Relaxed structures: P-3m1 SnS2(0001) on P-1 CaGe2O5(100)

6 cells of SnS2(0001) on 2 of CaGe2O5(100), with [11-20] along [011]; the film is strained by +4.5% and +0.4% in the plane and −1.9% along its normal. The learned potential PET-MAD placed the film on the substrate, for up to three pairs of terminations. DFT then relaxed up to 6 Å on each side of the interface, with the rest of the substrate held and the rest of the film rigid, and the same atoms of each slab alone.

The interface (16 Ca, 32 Ge, 80 O, 48 S and 24 Sn atoms), relaxed in r2SCAN+rVV10:
200
Lattice="3.7612 6.6269 0 -7.2902 6.6269 0 0 0 56" pbc="T T F"
O 1.32 3.694 6.857
O -0.444 10.321 6.857
O -1.448 3.582 7.188
O -3.212 10.208 7.188
Ge 0.008 4.229 7.808
Ge -1.756 10.856 7.808
O -4.936 8.275 8.017
O 0.59 8.275 8.017
Ge -2.937 3.424 8.087
Ge -4.701 10.05 8.087
O -5.77 5.9 8.201
O -0.245 5.9 8.201
O -3.271 5.273 8.7
O 2.255 5.273 8.7
Ge -4.257 6.819 8.725
Ge 1.269 6.819 8.725
O -0.832 0.945 9.157
O -2.596 7.571 9.157
O 0.349 3.546 9.529
O -1.416 10.173 9.529
O -2.307 3.349 9.948
O -4.071 9.976 9.948
Ge -0.845 2.384 10.097
Ca -1.563 5.775 10.139
Ge -2.61 9.01 10.097
Ca -3.328 12.402 10.139
O -4.933 7.083 10.465
O 0.593 7.083 10.465
O -0.332 1.865 11.687
O -2.097 8.492 11.687
Ca -5.498 9.605 11.781
Ca 0.028 9.605 11.781
O -3.116 5.357 11.997
O 2.409 5.357 11.997
Ge -4.558 6.347 12.009
Ge 0.968 6.347 12.009
O -0.441 5.354 12.231
O -2.206 11.981 12.231
O -4.423 7.679 13.125
O 1.102 7.679 13.125
O -1.929 3.455 13.167
O -3.694 10.082 13.167
Ge -0.996 1.932 13.508
Ge -1.878 5.246 13.508
Ge -2.76 8.559 13.508
Ge -3.642 11.872 13.508
O -0.062 0.409 13.849
O -1.827 7.036 13.849
O 0.668 2.812 13.891
O -1.097 9.439 13.891
O -3.315 5.137 14.785
O 2.211 5.137 14.785
Ge 0.804 4.127 15.045
O -0.633 5.123 14.996
Ge -0.96 10.754 15.045
O -2.398 11.75 14.996
Ca -5.566 7.559 15.185
Ca -0.041 7.559 15.185
O -1.584 2.108 15.375
O -3.349 8.735 15.375
O 1.178 3.321 16.574
O -0.586 9.948 16.574
Ca -2.13 4.497 16.764
Ca -3.894 11.124 16.764
Ge -1.21 1.302 16.904
Ge -2.975 7.929 16.904
O -7.063 6.933 16.953
O -1.537 6.933 16.953
O -4.381 6.919 17.164
O 1.144 6.919 17.164
O -1.073 2.617 18.058
O -0.343 5.02 18.1
O -2.838 9.244 18.058
O -2.108 11.647 18.1
Ge 0.59 3.497 18.441
Ge -5.818 6.811 18.441
Ge -0.292 6.81 18.441
Ge -1.175 10.124 18.441
O -3.272 4.377 18.824
O 2.253 4.377 18.824
O -5.767 8.601 18.782
O -0.241 8.601 18.782
O 0.035 0.075 19.718
O -1.729 6.702 19.718
O -4.573 6.688 19.929
O 0.953 6.688 19.929
Ge -3.136 5.692 19.978
Ge 2.39 5.692 19.978
Ca -2.216 2.497 20.118
Ca -3.981 9.124 20.118
O 0.001 3.673 20.308
O -1.763 10.3 20.308
O -2.792 4.902 21.512
O 2.74 4.899 21.509
Ca -6.058 6.055 21.686
Ca -0.535 6.059 21.688
Ge 0.38 2.874 21.829
Ge -1.384 9.499 21.83
O -5.469 8.517 21.895
O 0.055 8.515 21.904
O -1.01 1.848 22.105
O -2.776 8.471 22.104
O 0.509 4.189 22.968
O -1.262 10.815 22.966
O -4.291 6.624 23.087
O 1.24 6.622 23.066
Ge 2.162 5.065 23.446
Ge -4.212 8.416 23.36
Ge 1.319 8.409 23.372
Ge -3.369 5.057 23.45
O -2.329 3.549 23.684
O -1.693 5.995 23.691
O -4.089 10.18 23.679
O -3.451 12.624 23.689
O -5.576 8.286 24.702
O -0.039 8.259 24.725
Ge 0.303 0.626 24.895
Ge -1.457 7.235 24.91
O -1.137 1.647 24.985
Ca -0.584 4.193 25.008
O -2.886 8.275 25.003
Ca -2.359 10.821 25.011
O -3.958 5.077 25.181
O 1.584 5.1 25.181
Ca -4.334 6.914 26.228
O -6.569 6.337 26.326
O -1.044 6.286 26.325
Ca 1.192 6.908 26.267
S -1.277 1.587 28.793
S -3.097 4.945 28.78
S 0.648 4.922 28.774
S -1.185 8.278 28.791
S -4.824 8.221 28.866
S -2.963 11.48 28.866
Sn -1.208 6.039 30.153
Sn 0.669 9.324 30.248
Sn 0.602 2.702 30.26
Sn -4.878 5.989 30.312
Sn 2.485 5.988 30.271
Sn -2.982 9.347 30.329
S -1.237 3.825 31.629
S -6.722 7.116 31.692
S -2.998 7.108 31.69
S 0.633 7.105 31.651
S -4.856 10.422 31.724
S -1.112 10.437 31.752
S -1.255 1.605 34.658
S -3.059 4.919 34.658
S 0.625 4.919 34.658
S -4.862 8.232 34.658
S -1.178 8.232 34.658
S -2.981 11.545 34.658
Sn 0.601 2.701 36.091
Sn -4.886 6.014 36.091
Sn -1.202 6.014 36.091
Sn 2.482 6.014 36.091
Sn -3.005 9.328 36.091
Sn 0.679 9.328 36.091
S -1.226 3.799 37.523
S -6.713 7.112 37.523
S -3.029 7.112 37.523
S 0.655 7.112 37.523
S -4.832 10.426 37.523
S -1.149 10.426 37.523
S -1.255 1.605 40.473
S -3.059 4.919 40.473
S 0.625 4.919 40.473
S -4.862 8.232 40.473
S -1.178 8.232 40.473
S -2.981 11.545 40.473
Sn 0.601 2.701 41.906
Sn -4.886 6.014 41.906
Sn -1.202 6.014 41.906
Sn 2.482 6.014 41.906
Sn -3.005 9.328 41.906
Sn 0.679 9.328 41.906
S -1.226 3.799 43.337
S -6.713 7.112 43.337
S -3.029 7.112 43.337
S 0.655 7.112 43.337
S -4.832 10.426 43.337
S -1.149 10.426 43.337
S -1.257 1.605 46.289
S -3.06 4.919 46.289
S 0.624 4.919 46.289
S -4.863 8.232 46.289
S -1.179 8.232 46.289
S -2.983 11.545 46.289
Sn 0.598 2.7 47.722
Sn -4.889 6.014 47.722
Sn -1.205 6.014 47.722
Sn 2.479 6.014 47.722
Sn -3.008 9.327 47.722
Sn 0.676 9.327 47.722
S -1.229 3.798 49.153
S -6.716 7.111 49.153
S -3.032 7.111 49.153
S 0.652 7.111 49.153
S -4.835 10.425 49.153
S -1.151 10.425 49.153

The strained slab of P-3m1 SnS2(0001) alone (48 S and 24 Sn atoms), relaxed in r2SCAN+rVV10:
72
Lattice="3.7612 6.6269 0 -7.2902 6.6269 0 0 0 33.6" pbc="T T F"
S -1.257 1.615 6.645
S -3.059 4.929 6.645
S 0.625 4.93 6.645
S -4.862 8.241 6.647
S -1.181 8.244 6.646
S -2.985 11.551 6.646
Sn 0.599 2.714 8.075
Sn -4.888 6.025 8.076
Sn -1.204 6.026 8.077
Sn 2.48 6.027 8.076
Sn -3.007 9.337 8.078
Sn 0.676 9.34 8.077
S -1.229 3.809 9.509
S -6.718 7.122 9.509
S -3.033 7.119 9.511
S 0.652 7.121 9.509
S -4.835 10.435 9.511
S -1.153 10.433 9.51
S -1.26 1.613 12.46
S -3.063 4.926 12.46
S 0.621 4.926 12.46
S -4.867 8.239 12.46
S -1.183 8.239 12.46
S -2.986 11.553 12.46
Sn 0.597 2.708 13.893
Sn -4.89 6.022 13.893
Sn -1.206 6.022 13.893
Sn 2.477 6.022 13.893
Sn -3.01 9.335 13.893
Sn 0.674 9.335 13.893
S -1.231 3.807 15.325
S -6.718 7.12 15.325
S -3.034 7.12 15.325
S 0.65 7.12 15.325
S -4.837 10.433 15.325
S -1.153 10.433 15.325
S -1.26 1.613 18.275
S -3.063 4.926 18.275
S 0.621 4.926 18.275
S -4.867 8.239 18.275
S -1.183 8.239 18.275
S -2.986 11.553 18.275
Sn 0.597 2.708 19.708
Sn -4.89 6.022 19.708
Sn -1.206 6.022 19.708
Sn 2.477 6.022 19.708
Sn -3.01 9.335 19.708
Sn 0.674 9.335 19.708
S -1.231 3.807 21.139
S -6.718 7.12 21.139
S -3.034 7.12 21.139
S 0.65 7.12 21.139
S -4.837 10.433 21.139
S -1.153 10.433 21.139
S -1.262 1.613 24.091
S -3.065 4.926 24.091
S 0.619 4.926 24.091
S -4.868 8.239 24.091
S -1.184 8.239 24.091
S -2.987 11.553 24.091
Sn 0.594 2.708 25.524
Sn -4.894 6.021 25.524
Sn -1.21 6.021 25.524
Sn 2.474 6.021 25.524
Sn -3.013 9.334 25.524
Sn 0.671 9.334 25.524
S -1.233 3.805 26.955
S -6.72 7.119 26.955
S -3.037 7.119 26.955
S 0.647 7.119 26.955
S -4.84 10.432 26.955
S -1.156 10.432 26.955

The interface (16 Ca, 32 Ge, 80 O, 48 S and 24 Sn atoms), relaxed in r2SCAN+rVV10:
200
Lattice="3.7612 6.6269 0 -7.2902 6.6269 0 0 0 56" pbc="T T F"
O -4.852 7.55 6.694
O 0.673 7.55 6.694
Ca -5.427 9.427 7.763
Ca 0.099 9.427 7.763
O -3.125 5.212 7.859
O 2.4 5.212 7.859
Ge -4.526 6.35 7.856
Ge 1 6.35 7.856
O -0.25 5.152 8.189
O -2.014 11.779 8.189
O -1.782 3.255 8.895
O -3.547 9.882 8.895
Ge -1.801 5.146 9.186
Ge -3.566 11.773 9.186
O -4.308 7.451 9.282
O 1.218 7.451 9.282
O 0.03 0.379 9.504
O -1.734 7.006 9.504
Ge -1.046 1.817 9.656
Ge -2.81 8.444 9.656
O 0.679 2.688 9.854
O -1.085 9.315 9.854
O -3.174 4.961 10.629
O 2.352 4.961 10.629
Ge 0.857 4.089 10.923
O -0.604 5.053 10.873
Ge -0.908 10.716 10.923
O -2.369 11.68 10.873
Ca -5.608 7.415 11.094
Ca -0.083 7.415 11.094
O -1.591 2.134 11.362
O -3.356 8.761 11.362
O 1.178 3.321 12.515
O -0.586 9.948 12.515
Ca -2.13 4.497 12.705
Ca -3.894 11.124 12.705
Ge -1.21 1.302 12.845
Ge -2.975 7.929 12.845
O -7.063 6.933 12.895
O -1.537 6.933 12.895
O -4.381 6.919 13.106
O 1.144 6.919 13.106
O -1.073 2.617 13.999
O -0.343 5.02 14.042
O -2.838 9.244 13.999
O -2.108 11.647 14.042
Ge 0.59 3.497 14.382
Ge -5.818 6.811 14.382
Ge -0.292 6.81 14.382
Ge -1.175 10.124 14.382
O -5.767 8.601 14.723
O -0.241 8.601 14.723
O -3.272 4.377 14.766
O 2.253 4.377 14.766
O 0.035 0.075 15.659
O -1.729 6.702 15.659
Ge -3.136 5.692 15.92
Ge 2.39 5.692 15.92
O -4.573 6.688 15.87
O 0.953 6.688 15.87
Ca -2.216 2.497 16.059
Ca -3.981 9.124 16.059
O 0.001 3.673 16.25
O -1.763 10.3 16.25
O -2.762 4.886 17.448
O 2.764 4.886 17.448
Ca -6.07 6.062 17.638
Ca -0.544 6.062 17.638
Ge 0.376 2.867 17.778
O -5.477 8.498 17.828
O 0.048 8.498 17.828
Ge -1.389 9.494 17.778
O -1.031 1.857 18.039
O -2.796 8.484 18.039
O 0.512 4.182 18.932
O -1.252 10.809 18.932
O -4.284 6.585 18.975
O 1.242 6.585 18.975
Ge -3.35 5.062 19.315
Ge 2.176 5.062 19.315
Ge -4.232 8.375 19.315
Ge 1.293 8.375 19.315
O -2.417 3.539 19.656
O -1.687 5.942 19.699
O -4.181 10.166 19.656
O -3.451 12.569 19.699
O -5.669 8.267 20.592
O -0.143 8.267 20.592
O -1.223 1.626 20.803
O -2.987 8.253 20.803
Ge 0.214 0.63 20.853
Ge -1.55 7.257 20.853
Ca -0.63 4.062 20.992
Ca -2.395 10.689 20.992
O -3.938 5.191 21.213
O 1.587 5.193 21.203
O -6.715 6.399 22.328
O -1.21 6.391 22.327
Ca -4.411 7.688 22.589
Ca 1.116 7.687 22.583
O -2.162 3.46 22.843
Ge -3.621 4.43 22.804
Ge 1.91 4.422 22.787
O -3.922 10.083 22.834
O 0.398 3.581 23.066
O -1.375 10.216 23.077
O -3.442 5.819 23.887
O 2.095 5.822 23.856
Ge -7.232 6.711 24.05
Ge -1.714 6.709 24.054
O -1.035 1.513 24.201
O -2.81 8.139 24.216
O -0.245 7.772 24.318
O -5.752 7.75 24.352
Ge -0.973 3.385 24.498
Ge -2.728 10.008 24.505
O -0.945 5.284 24.801
O -2.718 11.913 24.817
O -2.506 3.368 25.523
O -4.28 10.014 25.508
O 0.348 3.302 25.818
Ge -5.536 8.812 25.786
Ge -0.001 8.791 25.78
O -1.413 9.914 25.837
Ca 0.979 5.612 25.983
Ca -4.612 5.649 26.051
O 0.312 7.532 26.891
O -5.272 7.606 26.962
S -2.164 5.733 28.928
S -0.342 2.403 28.991
S -5.804 5.661 29.049
S 1.571 5.671 28.968
S -0.295 9.143 29.048
S -3.878 9.081 29.058
Sn -0.291 6.865 30.323
Sn -2.162 3.528 30.438
Sn 1.532 3.497 30.438
Sn -3.951 6.848 30.429
Sn 3.415 6.853 30.423
Sn -2.083 10.161 30.56
S -0.305 4.663 31.806
S 1.551 7.908 31.82
S -3.944 4.68 31.918
S -5.794 7.932 31.869
S -2.081 7.879 31.878
S -3.952 11.307 31.904
S -0.333 2.432 34.84
S -5.82 5.745 34.84
S -2.137 5.745 34.84
S 1.547 5.745 34.84
S -3.94 9.059 34.84
S -0.256 9.059 34.84
Sn -2.16 3.528 36.273
Sn 1.523 3.528 36.273
Sn -3.964 6.841 36.273
Sn -0.28 6.841 36.273
Sn 3.404 6.841 36.273
Sn -2.083 10.154 36.273
S -3.988 4.626 37.705
S -0.304 4.626 37.705
S -5.791 7.939 37.705
S -2.107 7.939 37.705
S 1.576 7.939 37.705
S -3.911 11.252 37.705
S -0.333 2.432 40.655
S -5.82 5.745 40.655
S -2.137 5.745 40.655
S 1.547 5.745 40.655
S -3.94 9.059 40.655
S -0.256 9.059 40.655
Sn -2.16 3.528 42.088
Sn 1.523 3.528 42.088
Sn -3.964 6.841 42.088
Sn -0.28 6.841 42.088
Sn 3.404 6.841 42.088
Sn -2.083 10.154 42.088
S -3.988 4.626 43.519
S -0.304 4.626 43.519
S -5.791 7.939 43.519
S -2.107 7.939 43.519
S 1.576 7.939 43.519
S -3.911 11.252 43.519
S -0.335 2.432 46.471
S -5.822 5.745 46.471
S -2.138 5.745 46.471
S 1.546 5.745 46.471
S -3.941 9.059 46.471
S -0.258 9.059 46.471
Sn -2.164 3.527 47.904
Sn 1.52 3.527 47.904
Sn -3.967 6.84 47.904
Sn -0.283 6.84 47.904
Sn 3.401 6.84 47.904
Sn -2.086 10.154 47.904
S -3.991 4.624 49.335
S -0.307 4.624 49.335
S -5.794 7.938 49.335
S -2.11 7.938 49.335
S 1.574 7.938 49.335
S -3.913 11.251 49.335

The interface (16 Ca, 32 Ge, 80 O, 48 S and 24 Sn atoms), relaxed in r2SCAN+rVV10:
200
Lattice="3.7612 6.6269 0 -7.2902 6.6269 0 0 0 56" pbc="T T F"
O -5.076 7.299 7.01
O 0.45 7.299 7.01
Ca -0.018 0.134 7.167
Ca -1.783 6.761 7.167
O -0.406 1.965 8.154
O -2.171 8.592 8.154
O -3.233 5.335 8.34
O 2.293 5.335 8.34
Ca -5.516 9.425 8.348
Ca 0.01 9.425 8.348
Ge -4.662 6.372 8.437
Ge 0.864 6.372 8.437
O -0.548 5.337 8.633
O -2.312 11.964 8.633
O -4.416 7.626 9.646
O 1.109 7.626 9.646
O -2.039 3.451 9.701
O -3.804 10.078 9.701
Ge -0.979 1.946 9.895
Ge -2.744 8.573 9.895
Ge -1.903 5.213 9.997
Ge -3.668 11.839 9.997
O -0.048 0.375 10.237
O -1.813 7.002 10.237
O 0.674 2.813 10.389
O -1.091 9.44 10.389
O -3.344 5.176 11.257
O 2.181 5.176 11.257
Ge 0.803 4.128 11.527
O -0.642 5.106 11.459
Ge -0.962 10.755 11.527
O -2.407 11.733 11.459
Ca -5.573 7.56 11.658
Ca -0.047 7.56 11.658
O -1.559 2.084 11.839
O -3.324 8.711 11.839
O 1.178 3.321 13.044
O -0.586 9.948 13.044
Ca -2.13 4.497 13.234
Ca -3.894 11.124 13.234
Ge -1.21 1.302 13.374
O -7.063 6.933 13.424
O -1.537 6.933 13.424
Ge -2.975 7.929 13.374
O -4.381 6.919 13.635
O 1.144 6.919 13.635
O -1.073 2.617 14.528
O -2.838 9.244 14.528
O -0.343 5.02 14.571
O -2.108 11.647 14.571
Ge 0.59 3.497 14.912
Ge -5.818 6.811 14.912
Ge -0.292 6.81 14.912
Ge -1.175 10.124 14.912
O -3.272 4.377 15.295
O 2.253 4.377 15.295
O -5.767 8.601 15.252
O -0.241 8.601 15.252
O 0.035 0.075 16.188
O -1.729 6.702 16.188
Ge -3.136 5.692 16.449
Ge 2.39 5.692 16.449
O -4.573 6.688 16.399
O 0.953 6.688 16.399
Ca -2.216 2.497 16.588
Ca -3.981 9.124 16.588
O 0.001 3.673 16.779
O -1.763 10.3 16.779
O -2.762 4.886 17.977
O 2.764 4.886 17.977
Ca -6.07 6.062 18.167
Ca -0.544 6.062 18.167
Ge 0.376 2.867 18.307
Ge -1.389 9.494 18.307
O -5.477 8.498 18.356
O 0.048 8.498 18.356
O -1.031 1.857 18.568
O -2.796 8.484 18.568
O 0.512 4.182 19.461
O -4.284 6.585 19.504
O 1.242 6.585 19.504
O -1.252 10.809 19.461
Ge -3.35 5.062 19.844
Ge 2.176 5.062 19.844
Ge -4.232 8.375 19.844
Ge 1.293 8.375 19.844
O -2.417 3.539 20.185
O -1.687 5.942 20.228
O -4.181 10.166 20.185
O -3.451 12.569 20.228
O -5.687 8.321 21.08
O -0.151 8.302 21.115
Ge 0.215 0.673 21.314
Ge -1.538 7.275 21.34
O -2.99 8.245 21.342
O -1.24 1.642 21.366
Ca -2.344 10.641 21.524
Ca -0.662 4.042 21.601
O -3.963 5.155 21.678
O 1.495 5.165 21.654
O -1.135 6.528 22.893
O -6.658 6.589 22.86
Ca -4.512 7.803 23.147
Ge 2.064 4.618 23.211
Ge -3.667 4.548 23.317
Ca 0.977 7.843 23.25
O -3.813 10.232 23.253
O -2.195 3.565 23.472
O -1.264 10.154 23.67
O 0.821 3.496 23.79
O -3.541 6.006 24.229
O 2.1 6.038 24.197
Ge 0.009 0.161 24.603
Ge -1.869 6.741 24.589
O -2.812 8.276 24.594
O -1.053 1.694 24.687
Ge -2.805 10.158 24.955
O -5.805 7.758 25.132
Ge -1.344 3.491 25.236
O -0.321 7.633 25.22
O -2.752 11.959 25.227
O -1.23 5.283 25.352
Ge 1.365 2.837 25.464
O -4.403 10.083 25.911
O -2.725 3.261 26.327
Ge -0.385 8.934 26.348
O 0.036 3.367 26.422
O -1.808 9.865 26.469
S -0.318 8.238 28.602
S -4.012 8.252 28.609
S -0.412 1.579 28.675
S -2.168 4.98 28.67
S 1.482 4.957 28.689
S -2.147 11.655 28.657
Sn -2.205 9.438 30.002
Sn 1.468 2.717 30.063
Sn -2.196 2.769 30.051
Sn -4.035 6.076 30.084
Sn 3.329 6.064 30.136
Sn -0.346 5.922 30.175
S -4.067 3.805 31.458
S -2.147 7.214 31.465
S 1.444 7.194 31.511
S -3.987 10.451 31.531
S -0.372 3.776 31.569
S -5.842 7.186 31.559
S -0.406 1.638 34.496
S -2.209 4.951 34.496
S 1.475 4.951 34.496
S -4.012 8.264 34.496
S -0.328 8.264 34.496
S -2.132 11.578 34.496
Sn -2.233 2.733 35.929
Sn 1.451 2.733 35.929
Sn -4.036 6.047 35.929
Sn -0.352 6.047 35.929
Sn 3.332 6.047 35.929
Sn -2.155 9.36 35.929
S -4.06 3.831 37.361
S -0.376 3.831 37.361
S -5.863 7.145 37.361
S -2.18 7.145 37.361
S 1.504 7.145 37.361
S -3.983 10.458 37.361
S -0.406 1.638 40.311
S -2.209 4.951 40.311
S 1.475 4.951 40.311
S -4.012 8.264 40.311
S -0.328 8.264 40.311
S -2.132 11.578 40.311
Sn -2.233 2.733 41.744
Sn 1.451 2.733 41.744
Sn -4.036 6.047 41.744
Sn -0.352 6.047 41.744
Sn 3.332 6.047 41.744
Sn -2.155 9.36 41.744
S -4.06 3.831 43.175
S -0.376 3.831 43.175
S -5.863 7.145 43.175
S -2.18 7.145 43.175
S 1.504 7.145 43.175
S -3.983 10.458 43.175
S -0.407 1.638 46.127
S -2.211 4.951 46.127
S 1.473 4.951 46.127
S -4.014 8.264 46.127
S -0.33 8.264 46.127
S -2.133 11.578 46.127
Sn -2.236 2.733 47.56
Sn 1.448 2.733 47.56
Sn -4.039 6.046 47.56
Sn -0.355 6.046 47.56
Sn 3.328 6.046 47.56
Sn -2.159 9.359 47.56
S -4.063 3.83 48.991
S -0.379 3.83 48.991
S -5.866 7.144 48.991
S -2.183 7.144 48.991
S 1.501 7.144 48.991
S -3.986 10.457 48.991
